Relaxed structures from a DFT study of As on Ga's site at the antiphase boundary on (110) in GaAs (F-43m); after sliding sideways from the ideal structure

They can include metastable forms, forms that only their symmetry keeps from distorting, and reference structures, such as a clean host or a free molecule. Many lattices were held, and may come from another functional. Learned potentials proposed many of the starting structures, and made any amorphous part.

A periodic cell with the fault and a point defect at one site (109 As and 107 Ga atoms), relaxed in r2SCAN:
216
Lattice="0 11.3437 0 -12.0318 0 0 0 0 36.1827" pbc="T T T"
As -8.031 4.396 0.946
As -4.011 4.396 0.946
As -0.005 4.397 0.935
As -8.027 10.068 0.946
As -4.014 10.068 0.946
As -0.005 10.068 0.946
Ga -10.036 2.975 0.953
Ga -6.021 2.987 0.952
Ga -2.005 2.976 0.953
Ga -10.036 8.65 0.952
Ga -6.021 8.653 0.957
Ga -2.005 8.65 0.952
Ga -8.029 0.154 2.94
Ga -4.011 0.154 2.939
As -10.056 1.535 2.95
As -1.984 1.535 2.949
Ga -8.036 5.818 2.943
Ga -4.004 5.818 2.943
Ga -0.004 5.829 2.92
Ga -0.004 0.045 3.015
As -6.02 1.563 2.961
As -10.033 7.241 2.969
As -6.02 7.223 2.97
As -2.007 7.241 2.969
Ga -10.05 3.003 4.911
Ga -1.989 3.003 4.911
As -0.004 4.428 4.934
Ga -10.13 8.738 4.935
Ga -6.019 8.695 4.944
Ga -1.909 8.737 4.935
As -8.045 10.072 4.922
As -3.994 10.072 4.921
Ga -6.019 3.004 4.952
As -8.031 4.404 4.951
As -4.008 4.405 4.95
As -0.004 10.224 5.144
As -6.018 1.501 6.936
As -10.027 7.162 6.886
As -6.018 7.185 6.913
As -2.009 7.162 6.886
As -9.964 1.538 6.971
As -2.072 1.538 6.971
Ga -8.015 5.725 7.031
Ga -4.022 5.725 7.03
Ga -0.002 5.71 7.037
Ga -7.996 11.332 7.018
Ga -4.04 11.332 7.018
As -0.002 0.706 8.014
Ga -0.001 4.217 8.933
Ga -4.064 4.27 8.95
Ga -8.009 9.885 8.94
Ga -4.024 9.886 8.939
As -6.017 2.758 9.044
Ga -7.97 4.27 8.95
As -10.002 8.402 8.999
As -6.017 8.418 9.039
As -2.032 8.402 8.999
Ga -0.001 9.779 8.981
As -9.959 2.833 9.072
As -2.075 2.833 9.071
Ga -6.015 1.238 11.01
Ga -10.021 1.258 11.01
Ga -2.009 1.258 11.01
As 0.001 5.503 11.034
Ga -10.031 6.917 11.013
Ga -6.015 6.94 11.038
Ga -2 6.917 11.013
As -8.025 11.173 11.035
As -4.006 11.173 11.035
As -8.009 5.528 11.056
As -4.021 5.528 11.056
As 0 11.166 11.068
As -10.024 2.685 13.02
As -6.014 2.682 13.01
As -2.004 2.685 13.02
Ga -12.03 4.103 13.042
Ga -8.018 4.103 13.045
Ga -4.009 4.103 13.044
As -10.024 8.352 13.018
As -6.014 8.374 13.031
As -2.004 8.353 13.018
Ga -8.024 9.778 13.046
Ga -4.003 9.778 13.045
Ga -12.029 9.766 13.07
Ga -10.024 1.266 15.036
Ga -6.013 1.265 15.028
Ga -2.001 1.267 15.035
As -12.028 5.516 15.042
As -8.015 5.516 15.045
As -4.01 5.516 15.045
Ga -10.021 6.931 15.031
Ga -6.012 6.937 15.034
Ga -2.004 6.931 15.031
As -8.02 11.193 15.043
As -4.005 11.194 15.043
As -12.029 11.191 15.057
As -10.022 2.681 17.046
As -6.012 2.678 17.041
As -2.001 2.681 17.046
Ga -12.027 4.099 17.044
Ga -8.016 4.097 17.045
Ga -4.007 4.097 17.045
As -10.021 8.35 17.041
As -6.011 8.353 17.044
As -2.001 8.35 17.041
Ga -8.017 9.771 17.042
Ga -4.005 9.771 17.041
Ga -12.027 9.768 17.051
As -12.027 5.516 19.042
As -8.016 5.515 19.043
As -4.007 5.515 19.043
As -12.027 11.186 19.047
As -8.017 11.186 19.042
As -4.006 11.186 19.041
Ga -10.022 1.26 19.056
Ga -6.011 1.259 19.052
Ga -2.001 1.26 19.056
Ga -10.021 6.932 19.054
Ga -6.011 6.933 19.054
Ga -2.002 6.932 19.054
Ga -12.027 4.095 21.039
Ga -8.017 4.094 21.04
Ga -4.007 4.094 21.04
Ga -12.027 9.765 21.043
Ga -8.017 9.766 21.04
Ga -4.007 9.766 21.04
As -10.022 2.677 21.068
As -6.012 2.676 21.066
As -2.001 2.677 21.068
As -10.022 8.348 21.067
As -6.012 8.349 21.068
As -2.001 8.348 21.067
As -12.028 5.495 23.042
As -8.018 5.494 23.043
As -4.007 5.494 23.043
As -12.028 11.167 23.044
As -8.018 11.167 23.042
As -4.007 11.167 23.042
Ga -10.023 1.234 23.068
Ga -6.013 1.233 23.066
Ga -2.002 1.234 23.068
Ga -10.023 6.906 23.067
Ga -6.013 6.905 23.067
Ga -2.002 6.906 23.067
As -10.024 2.752 25.035
As -6.014 2.752 25.034
As -2.004 2.753 25.034
As -10.024 8.424 25.034
As -6.014 8.424 25.034
As -2.004 8.424 25.033
Ga -12.03 4.208 25.139
Ga -8.019 4.208 25.141
Ga -4.009 4.208 25.141
Ga -12.03 9.88 25.141
Ga -8.019 9.88 25.14
Ga -4.009 9.88 25.14
Ga -8.021 0.035 27.032
Ga -4.01 0.035 27.032
Ga 0.001 0.035 27.032
Ga -8.021 5.707 27.032
Ga -4.01 5.707 27.032
Ga 0.001 5.707 27.031
As -10.026 1.491 27.137
As -6.015 1.491 27.136
As -2.005 1.491 27.137
As -10.026 7.163 27.136
As -6.015 7.162 27.136
As -2.005 7.163 27.136
Ga -10.028 3.01 29.105
Ga -6.017 3.009 29.105
Ga -2.007 3.01 29.105
As -8.022 4.42 29.128
As -4.012 4.42 29.128
As -0.001 4.42 29.127
Ga -10.028 8.682 29.104
Ga -6.017 8.68 29.106
Ga -2.007 8.682 29.104
As -8.022 10.092 29.128
As -4.012 10.092 29.127
As -0.001 10.092 29.128
Ga -8.024 0.148 31.132
Ga -4.014 0.148 31.131
Ga -0.003 0.149 31.132
As -10.029 1.566 31.102
As -6.019 1.566 31.103
As -2.009 1.566 31.102
Ga -8.024 5.82 31.132
Ga -4.013 5.82 31.132
Ga -0.003 5.821 31.13
As -10.029 7.238 31.102
As -6.019 7.237 31.104
As -2.009 7.238 31.101
Ga -10.031 2.983 33.116
Ga -6.02 2.982 33.117
Ga -2.01 2.983 33.116
As -8.025 4.399 33.129
As -4.015 4.4 33.129
As -0.004 4.4 33.126
Ga -10.031 8.656 33.115
Ga -6.02 8.654 33.118
Ga -2.01 8.656 33.115
As -8.025 10.072 33.128
As -4.016 10.072 33.128
As -0.004 10.073 33.129
Ga -8.026 0.143 35.13
Ga -4.016 0.144 35.13
Ga -0.005 0.142 35.133
As -10.031 1.561 35.124
As -6.021 1.563 35.127
As -2.01 1.561 35.124
Ga -8.028 5.816 35.129
Ga -4.014 5.817 35.129
Ga -0.005 5.821 35.123
As -10.03 7.236 35.122
As -6.021 7.234 35.129
As -2.012 7.236 35.122

A periodic cell with the fault and a point defect at one site (109 As and 107 Ga atoms), relaxed in r2SCAN:
216
Lattice="0 11.3437 0 -12.0318 0 0 0 0 36.1827" pbc="T T T"
As -12.03 4.414 0.949
As -8.025 4.424 0.942
Ga -6.002 8.682 0.949
As -8.018 10.086 0.95
As -4.002 10.097 0.94
Ga -10.026 2.994 0.96
Ga -6.023 2.999 0.965
Ga -2.005 2.999 0.96
As -4.012 4.411 0.951
Ga -10.027 8.674 0.962
Ga -2.006 8.67 0.962
As -0.001 10.088 0.978
Ga -8.026 0.159 2.949
Ga -4.022 0.158 2.945
Ga -12.024 5.827 2.948
Ga -7.987 5.875 2.918
Ga -0.002 0.17 2.981
As -10.03 1.578 2.976
As -6.022 1.579 2.979
As -2.011 1.571 2.972
Ga -3.998 5.816 2.957
As -1.996 7.243 2.972
As -10.029 7.263 2.975
As -5.983 7.269 2.957
As -7.998 4.473 4.885
As -4.029 10.087 4.943
Ga -10.016 3.038 4.954
Ga -6.022 3.011 4.991
Ga -1.98 2.995 4.973
As -12.029 4.422 4.953
As -3.996 4.399 4.962
Ga -2.065 8.644 4.994
Ga -10.022 8.682 4.995
Ga -6.035 8.679 4.976
As -8.033 10.102 4.953
As -0.054 10.063 4.995
As -5.919 1.456 6.943
As -10.027 7.152 6.937
As -6.028 7.159 6.945
As -11.84 0.173 6.984
As -1.983 1.424 6.954
As -9.12 2.167 7.033
Ga -8.022 5.68 7.035
As -2.022 7.133 6.95
Ga -7.988 0.025 7.056
Ga -4.032 5.69 7.055
Ga 0 5.699 7.055
Ga -3.979 11.321 7.063
Ga -8.062 4.184 8.931
Ga -4.038 4.18 8.935
Ga -8.028 9.878 8.942
Ga -0.051 9.872 8.88
As -6.03 2.729 9.036
As -2.009 2.723 9.038
Ga -0.028 4.213 8.957
As -10.051 8.44 9.019
As -2.024 8.408 9.042
Ga -4.027 9.856 8.963
As -6.03 8.41 9.055
As -10.084 2.785 9.163
Ga -10.04 1.215 11.047
Ga -6.02 1.234 11.012
Ga -2.017 1.225 11.02
As -7.999 5.516 11.038
As -3.998 5.486 11.03
Ga -10.018 6.911 11.009
Ga -6.005 6.907 11.035
Ga -1.997 6.902 11.032
As -8.026 11.161 11.041
As -4.019 11.159 11.048
As -0.017 11.153 10.994
As 0.001 5.501 11.05
As -10.028 2.671 13.033
As -6.024 2.679 13.011
As -2.007 2.673 13.015
Ga -8.027 4.109 13.033
Ga -4.014 4.09 13.038
Ga 0.001 4.088 13.046
As -10.028 8.346 13.012
As -2.015 8.345 13.026
As -6.009 8.352 13.028
Ga -0.007 9.749 13.014
Ga -8.02 9.762 13.043
Ga -4.013 9.77 13.058
Ga -10.027 1.257 15.04
Ga -6.021 1.262 15.027
Ga -2.003 1.257 15.03
As -8.026 5.508 15.046
As -4.014 5.506 15.04
As -0.002 5.508 15.044
Ga -10.029 6.927 15.028
Ga -6.019 6.924 15.033
Ga -2.009 6.922 15.036
As -8.022 11.182 15.042
As -4.012 11.192 15.049
As 0 11.179 15.016
As -6.02 2.675 17.042
As -2.005 2.675 17.042
Ga -8.026 4.093 17.045
Ga -4.013 4.09 17.041
Ga -0.001 4.093 17.045
As -10.029 8.347 17.039
As -6.017 8.345 17.043
As -2.008 8.347 17.042
Ga -8.022 9.764 17.041
Ga -4.014 9.766 17.043
Ga -0.002 9.765 17.025
As -10.03 2.673 17.051
As -8.024 5.513 19.044
As -4.012 5.511 19.04
As -0.002 5.513 19.043
As -8.023 11.182 19.042
As -4.013 11.184 19.043
As -0.002 11.181 19.031
Ga -10.029 1.255 19.058
Ga -6.019 1.257 19.052
Ga -2.006 1.256 19.052
Ga -10.029 6.931 19.052
Ga -6.018 6.928 19.054
Ga -2.008 6.93 19.054
Ga -8.024 4.094 21.041
Ga -4.013 4.094 21.039
Ga -0.003 4.095 21.04
Ga -8.023 9.765 21.04
Ga -4.013 9.766 21.04
Ga -0.003 9.766 21.034
As -10.03 2.676 21.069
As -6.019 2.677 21.066
As -2.007 2.676 21.066
As -10.029 8.349 21.066
As -6.018 8.348 21.068
As -2.008 8.349 21.067
As -8.025 5.498 23.043
As -4.013 5.496 23.042
As -0.003 5.498 23.043
As -8.024 11.169 23.043
As -4.013 11.17 23.043
As -0.004 11.169 23.04
Ga -10.03 1.236 23.069
Ga -6.019 1.237 23.067
Ga -2.008 1.237 23.067
Ga -10.03 6.909 23.067
Ga -6.018 6.907 23.067
Ga -2.009 6.909 23.068
As -10.029 2.757 25.036
As -6.019 2.758 25.035
As -2.008 2.758 25.035
As -10.029 8.43 25.035
As -6.018 8.429 25.034
As -2.008 8.43 25.036
Ga -8.025 4.214 25.141
Ga -4.013 4.214 25.141
Ga -0.003 4.214 25.141
Ga -8.023 9.886 25.141
Ga -4.014 9.886 25.141
Ga -0.003 9.886 25.14
Ga -8.023 0.043 27.033
Ga -4.013 0.044 27.032
Ga -0.002 0.042 27.034
Ga -8.024 5.715 27.031
Ga -4.012 5.715 27.033
Ga -0.002 5.715 27.032
As -10.029 1.499 27.14
As -6.018 1.5 27.139
As -2.007 1.499 27.139
As -10.029 7.172 27.139
As -6.018 7.171 27.139
As -2.007 7.172 27.14
Ga -10.029 3.02 29.105
Ga -6.017 3.021 29.106
Ga -2.006 3.02 29.106
As -8.023 4.431 29.129
As -4.011 4.432 29.132
As -0.001 4.432 29.131
Ga -10.028 8.693 29.106
Ga -6.017 8.692 29.105
Ga -2.007 8.693 29.107
As -8.022 10.103 29.131
As -4.012 10.104 29.131
As -0.002 10.104 29.135
Ga -8.022 0.162 31.134
Ga -4.011 0.163 31.133
Ga -0.001 0.162 31.141
As -10.028 1.579 31.106
As -6.017 1.58 31.107
As -2.006 1.581 31.108
Ga -8.023 5.836 31.13
Ga -4.011 5.835 31.135
Ga -0.001 5.837 31.133
As -10.028 7.254 31.108
As -6.016 7.252 31.105
As -2.006 7.254 31.109
Ga -10.027 2.999 33.117
Ga -6.017 3 33.12
Ga -2.004 3.003 33.119
As -8.023 4.417 33.126
As -4.011 4.417 33.134
As 0.001 4.419 33.132
Ga -10.028 8.673 33.122
Ga -6.015 8.67 33.118
Ga -2.006 8.673 33.123
As -8.021 10.087 33.132
As -4.011 10.09 33.132
As -0.001 10.091 33.146
Ga -8.019 0.161 35.132
Ga -4.008 0.171 35.126
As -10.023 1.582 35.13
As -6.017 1.584 35.133
As -2.002 1.585 35.131
Ga -8.023 5.833 35.124
Ga -4.011 5.834 35.135
Ga 0.001 5.835 35.133
As -10.028 7.255 35.133
As -6.016 7.252 35.129
As -2.005 7.253 35.134
Ga -12.03 0.166 35.151

A periodic cell with the fault and a point defect at one site (109 As and 107 Ga atoms), relaxed in r2SCAN:
216
Lattice="0 11.3437 0 -12.0318 0 0 0 0 36.1827" pbc="T T T"
As -12.024 4.412 0.947
As -8.022 4.417 0.947
As -4.018 4.4 0.937
As -8.013 10.084 0.949
As -4.007 10.083 0.944
Ga -10.02 2.994 0.97
Ga -6.023 2.989 0.956
Ga -2.001 3.001 0.954
Ga -10.019 8.673 0.963
Ga -6.011 8.662 0.962
Ga -2.005 8.661 0.963
As -12.029 10.086 0.973
Ga -12.012 0.22 2.939
Ga -8.027 0.155 2.948
Ga -4.028 0.158 2.94
Ga -4.023 5.805 2.937
As -2.019 7.204 2.946
As -10.003 1.606 3.003
As -6.022 1.582 2.974
As -2.014 1.579 2.967
Ga -12.021 5.823 2.951
Ga -8.025 5.827 2.952
As -6.019 7.242 2.975
As -10.026 7.26 2.978
Ga -1.947 3.057 4.928
As -11.963 4.42 4.949
Ga -2.036 8.652 4.936
As -12.015 10.031 4.884
As -4.02 10.1 4.933
Ga -6.012 3.023 4.98
As -8.012 4.432 4.952
As -3.993 4.415 4.955
Ga -9.952 8.682 4.998
Ga -6.018 8.699 4.965
As -8 10.134 4.976
Ga -9.969 2.95 5.096
As -6.071 1.515 6.943
As -10.012 7.155 6.941
As -5.996 7.18 6.936
As -1.994 7.156 6.942
Ga -4.09 0.039 7.042
Ga -8.134 0.153 7.04
As -10.241 1.403 6.989
As -2.111 1.561 6.958
Ga -12.025 5.699 7.046
Ga -7.987 5.717 7.045
Ga -3.998 5.711 7.047
As -1.062 10.687 6.974
Ga -7.989 4.231 8.943
Ga -3.991 4.216 8.942
Ga -7.993 9.947 8.893
Ga -4.011 9.875 8.936
As -9.966 2.769 9.006
As -5.993 2.766 9.047
Ga -11.957 4.22 8.953
As -9.986 8.449 9.021
As -6.023 8.436 9.042
Ga 0.001 9.808 9.025
As -1.951 2.788 9.07
As -2.037 8.363 9.087
Ga -6.008 1.243 11.01
Ga -2.01 1.246 11.014
Ga -9.985 1.289 10.982
As -12.016 5.503 11.048
As -8.019 5.516 11.039
Ga -10.025 6.931 11.015
Ga -6.015 6.921 11.015
Ga -2.014 6.867 11.05
As -12.004 11.218 11.013
As -8.011 11.177 11.031
As -4.003 11.17 11.033
As -4.024 5.483 11.052
As -10.014 2.68 13.016
As -6.017 2.678 13.017
As -1.994 2.683 13.016
Ga -12.014 4.098 13.045
Ga -8.017 4.108 13.04
As -10.015 8.365 13.013
As -6.006 8.36 13.016
As -1.996 8.355 13.015
Ga -12.021 9.775 13.014
Ga -8.008 9.782 13.037
Ga -4.001 9.775 13.041
Ga -4.012 4.087 13.053
Ga -10.019 1.263 15.027
Ga -6.014 1.263 15.031
Ga -1.999 1.265 15.028
As -12.024 5.519 15.042
As -8.015 5.522 15.04
As -4.002 5.52 15.041
Ga -10.021 6.939 15.027
Ga -6.008 6.938 15.028
Ga -1.996 6.939 15.032
As -12.026 11.19 15.022
As -8.016 11.188 15.043
As -4.005 11.193 15.04
As -10.022 2.681 17.039
As -6.011 2.684 17.04
As -1.999 2.682 17.04
Ga -12.026 4.101 17.041
Ga -8.017 4.102 17.039
Ga -4.004 4.101 17.04
As -10.022 8.354 17.039
As -6.01 8.353 17.041
As -2.001 8.354 17.042
Ga -12.027 9.772 17.029
Ga -8.016 9.77 17.042
Ga -4.006 9.773 17.04
As -12.028 5.518 19.041
As -8.019 5.518 19.04
As -4.007 5.518 19.041
As -12.028 11.19 19.032
As -8.018 11.19 19.04
As -4.008 11.191 19.04
Ga -10.023 1.264 19.051
Ga -6.013 1.265 19.051
Ga -2.002 1.264 19.051
Ga -10.024 6.936 19.051
Ga -6.012 6.935 19.051
Ga -2.002 6.936 19.053
Ga -12.029 4.099 21.039
Ga -8.02 4.099 21.038
Ga -4.009 4.099 21.039
Ga -12.029 9.772 21.033
Ga -8.019 9.771 21.038
Ga -4.009 9.772 21.038
As -10.025 2.681 21.066
As -6.014 2.682 21.066
As -2.003 2.682 21.065
As -10.025 8.354 21.065
As -6.014 8.354 21.065
As -2.003 8.355 21.066
As -12.03 5.502 23.042
As -8.02 5.501 23.041
As -4.008 5.502 23.042
As -12.03 11.173 23.04
As -8.019 11.173 23.042
As -4.009 11.174 23.041
Ga -10.025 1.24 23.066
Ga -6.015 1.241 23.066
Ga -2.003 1.241 23.066
Ga -10.025 6.913 23.065
Ga -6.014 6.912 23.065
Ga -2.003 6.913 23.066
As -10.025 2.76 25.035
As -6.014 2.761 25.033
As -2.004 2.76 25.034
As -10.024 8.432 25.034
As -6.014 8.432 25.034
As -2.004 8.432 25.034
Ga -12.03 4.215 25.14
Ga -8.02 4.217 25.14
Ga -4.009 4.217 25.139
Ga -12.03 9.888 25.139
Ga -8.019 9.888 25.14
Ga -4.009 9.888 25.139
Ga -12.03 0.043 27.033
Ga -8.019 0.044 27.033
Ga -4.009 0.044 27.032
Ga -12.03 5.715 27.032
Ga -8.02 5.716 27.033
Ga -4.009 5.716 27.032
As -10.025 1.499 27.138
As -6.014 1.5 27.137
As -2.003 1.499 27.137
As -10.025 7.172 27.138
As -6.014 7.172 27.137
As -2.003 7.172 27.137
Ga -10.026 3.018 29.107
Ga -6.015 3.02 29.105
Ga -2.004 3.019 29.105
As -12.03 4.429 29.129
As -8.021 4.43 29.13
As -4.009 4.43 29.129
Ga -10.025 8.691 29.107
Ga -6.015 8.69 29.106
Ga -2.004 8.691 29.106
As -12.03 10.102 29.133
As -8.02 10.102 29.13
As -4.01 10.102 29.129
Ga -8.021 0.16 31.133
Ga -4.01 0.161 31.132
Ga 0.001 0.161 31.138
As -10.026 1.578 31.109
As -6.016 1.579 31.105
As -2.005 1.578 31.106
Ga -8.021 5.831 31.134
Ga -4.009 5.832 31.133
Ga 0.001 5.831 31.133
As -10.027 7.249 31.107
As -6.015 7.248 31.105
As -2.004 7.249 31.105
Ga -10.026 2.994 33.125
Ga -6.016 2.996 33.12
Ga -2.004 2.996 33.12
As -12.03 4.413 33.132
As -8.022 4.414 33.133
As -4.009 4.413 33.131
Ga -10.027 8.668 33.12
Ga -6.015 8.667 33.118
Ga -2.004 8.669 33.117
As -8.021 10.083 33.129
As -4.01 10.085 33.129
As 0 10.086 33.139
Ga -12.03 0.158 35.144
Ga -8.021 0.155 35.129
Ga -4.01 0.158 35.129
As -10.025 1.576 35.139
As -6.018 1.574 35.127
As -2.004 1.576 35.131
Ga -12.03 5.832 35.132
Ga -8.022 5.834 35.132
Ga -4.01 5.833 35.13
As -10.027 7.253 35.134
As -6.015 7.25 35.13
As -2.003 7.252 35.128

A periodic cell with the fault and a point defect at one site (109 As and 107 Ga atoms), relaxed in r2SCAN:
216
Lattice="0 11.3437 0 -12.0318 0 0 0 0 36.1827" pbc="T T T"
Ga -6.015 2.957 0.946
As -8.014 4.374 0.94
As -4.015 4.374 0.94
As 0.001 10.072 0.947
Ga -10.03 2.968 0.983
Ga -1.999 2.968 0.984
As 0.001 4.39 0.956
Ga -10.027 8.651 0.958
Ga -6.015 8.663 0.96
Ga -2.003 8.651 0.958
As -8.025 10.074 0.953
As -4.005 10.074 0.953
Ga -7.999 5.806 2.919
Ga -4.031 5.808 2.92
As -10.007 7.197 2.945
As -2.022 7.198 2.946
Ga -8.023 0.147 2.954
Ga -4.006 0.147 2.954
Ga 0.001 0.115 2.97
As -10.032 1.555 3.014
As -6.015 1.56 2.976
As -1.997 1.555 3.015
Ga 0.001 5.8 2.959
As -6.015 7.251 2.971
As -12.029 9.872 4.836
As -8.009 4.438 4.941
As -4.023 4.439 4.941
Ga -9.998 3.017 5.01
Ga -6.016 3.019 4.964
Ga -2.034 3.018 5.01
As 0 4.398 4.972
Ga -9.968 8.603 4.951
Ga -2.06 8.605 4.952
Ga -6.014 8.697 4.975
As -8.026 10.099 4.964
As -4.003 10.1 4.965
As 0.001 0.159 6.823
As -6.017 1.516 6.936
As -10.016 7.142 6.943
As -2.015 7.143 6.944
As -6.016 7.183 6.946
As -9.854 1.587 7.038
As -2.182 1.59 7.039
Ga -8 5.708 7.048
Ga -4.031 5.708 7.048
Ga -7.963 0.04 7.073
Ga -4.07 0.041 7.073
Ga 0 5.701 7.054
Ga -12.03 9.928 8.831
Ga -0.001 4.227 8.962
Ga -7.986 4.252 8.964
Ga -4.047 4.253 8.964
As -10.031 8.461 9.009
As -2 8.462 9.009
Ga -8.003 9.889 8.952
Ga -4.029 9.89 8.952
As -9.986 2.83 9.114
As -6.016 2.754 9.055
As -2.048 2.831 9.115
As -6.016 8.422 9.064
Ga -6.016 1.242 11.023
Ga -10.016 1.261 11.025
Ga -2.018 1.261 11.025
As -0.001 5.528 11.045
Ga -10.033 6.946 11.003
Ga -2 6.947 11.003
As -8.023 11.178 11.047
As -4.01 11.178 11.048
As -0.001 11.202 10.959
As -8.017 5.54 11.054
As -4.016 5.541 11.055
Ga -6.017 6.94 11.052
As -10.03 2.695 13.026
As -6.017 2.698 13.013
As -2.004 2.695 13.026
Ga -8.025 4.116 13.043
Ga -4.009 4.116 13.043
Ga -0.001 4.117 13.045
As -10.031 8.375 13.009
As -6.017 8.384 13.04
As -2.003 8.374 13.01
Ga -0.001 9.795 12.989
Ga -8.026 9.789 13.056
Ga -4.008 9.79 13.056
Ga -10.031 1.278 15.037
Ga -6.017 1.281 15.031
Ga -2.003 1.278 15.038
As -8.025 5.531 15.042
As -4.01 5.532 15.043
As -0.001 5.53 15.045
Ga -6.017 6.947 15.038
Ga -10.031 6.95 15.025
Ga -2.003 6.95 15.025
As -8.024 11.208 15.05
As -4.01 11.208 15.05
As -0.001 11.201 15.011
As -10.029 2.693 17.048
As -6.017 2.695 17.043
As -2.005 2.693 17.048
Ga -8.024 4.112 17.043
Ga -4.01 4.113 17.043
Ga -0.001 4.112 17.046
As -10.028 8.364 17.038
As -6.017 8.364 17.048
As -2.007 8.364 17.038
Ga -8.022 9.783 17.044
Ga -4.012 9.783 17.044
Ga -0.001 9.782 17.02
As -8.023 5.526 19.044
As -4.011 5.527 19.044
As -0.001 5.528 19.045
As -8.022 11.198 19.044
As -4.012 11.198 19.044
As -0.001 11.195 19.029
Ga -10.029 1.27 19.056
Ga -6.017 1.272 19.053
Ga -2.005 1.27 19.056
Ga -10.028 6.944 19.052
Ga -6.017 6.943 19.057
Ga -2.007 6.945 19.052
Ga -8.023 4.103 21.04
Ga -4.011 4.103 21.04
Ga -0.001 4.105 21.041
Ga -8.022 9.776 21.041
Ga -4.012 9.776 21.041
Ga -0.001 9.777 21.031
As -10.029 2.686 21.07
As -6.017 2.687 21.068
As -2.006 2.686 21.07
As -10.028 8.359 21.066
As -6.017 8.358 21.071
As -2.006 8.359 21.067
As -8.023 5.503 23.044
As -4.011 5.502 23.044
As -0.001 5.504 23.045
As -8.022 11.175 23.045
As -4.011 11.175 23.045
As -0.001 11.175 23.039
Ga -10.028 1.242 23.069
Ga -6.017 1.242 23.067
Ga -2.006 1.242 23.069
Ga -10.028 6.915 23.066
Ga -6.017 6.913 23.069
Ga -2.006 6.915 23.066
As -10.027 2.759 25.038
As -6.017 2.759 25.036
As -2.006 2.759 25.038
As -10.027 8.431 25.036
As -6.016 8.43 25.037
As -2.006 8.431 25.035
Ga -8.022 4.215 25.141
Ga -4.011 4.215 25.142
Ga -0.001 4.214 25.142
Ga -8.021 9.886 25.142
Ga -4.011 9.886 25.142
Ga -0.001 9.887 25.137
Ga -8.022 0.039 27.035
Ga -4.011 0.04 27.035
Ga 0 0.04 27.031
Ga -8.022 5.712 27.034
Ga -4.011 5.712 27.034
Ga 0 5.712 27.035
As -10.027 1.495 27.14
As -6.016 1.495 27.137
As -2.006 1.495 27.14
As -10.027 7.168 27.138
As -6.016 7.167 27.14
As -2.006 7.168 27.138
Ga -10.026 3.011 29.111
Ga -6.016 3.011 29.107
Ga -2.006 3.011 29.111
As -8.021 4.422 29.13
As -4.011 4.422 29.13
As 0 4.422 29.131
Ga -10.027 8.685 29.107
Ga -6.016 8.684 29.109
Ga -2.005 8.685 29.107
As -8.022 10.095 29.131
As -4.011 10.095 29.131
As 0 10.096 29.128
Ga -8.021 0.149 31.137
Ga -4.009 0.149 31.137
Ga 0.001 0.15 31.134
As -10.026 1.568 31.112
As -6.015 1.566 31.105
As -2.005 1.569 31.112
Ga -8.021 5.821 31.134
Ga -4.01 5.821 31.134
Ga 0 5.821 31.135
As -10.026 7.238 31.104
As -6.015 7.239 31.108
As -2.004 7.238 31.104
Ga -10.026 2.984 33.129
Ga -6.015 2.982 33.119
Ga -2.004 2.984 33.129
As -8.019 4.401 33.131
As -4.01 4.401 33.131
As 0.001 4.402 33.135
Ga -10.027 8.651 33.119
Ga -6.015 8.652 33.125
Ga -2.003 8.652 33.119
As -8.022 10.068 33.133
As -4.008 10.068 33.133
As 0.001 10.071 33.13
Ga -8.026 0.141 35.132
Ga -4.004 0.141 35.132
Ga 0.001 0.143 35.13
As -6.015 1.548 35.119
As -10.028 1.564 35.141
As -2.003 1.563 35.141
Ga -8.021 5.811 35.135
Ga -4.009 5.811 35.135
Ga 0.001 5.814 35.139
As -10.025 7.233 35.131
As -6.015 7.233 35.138
As -2.004 7.233 35.131
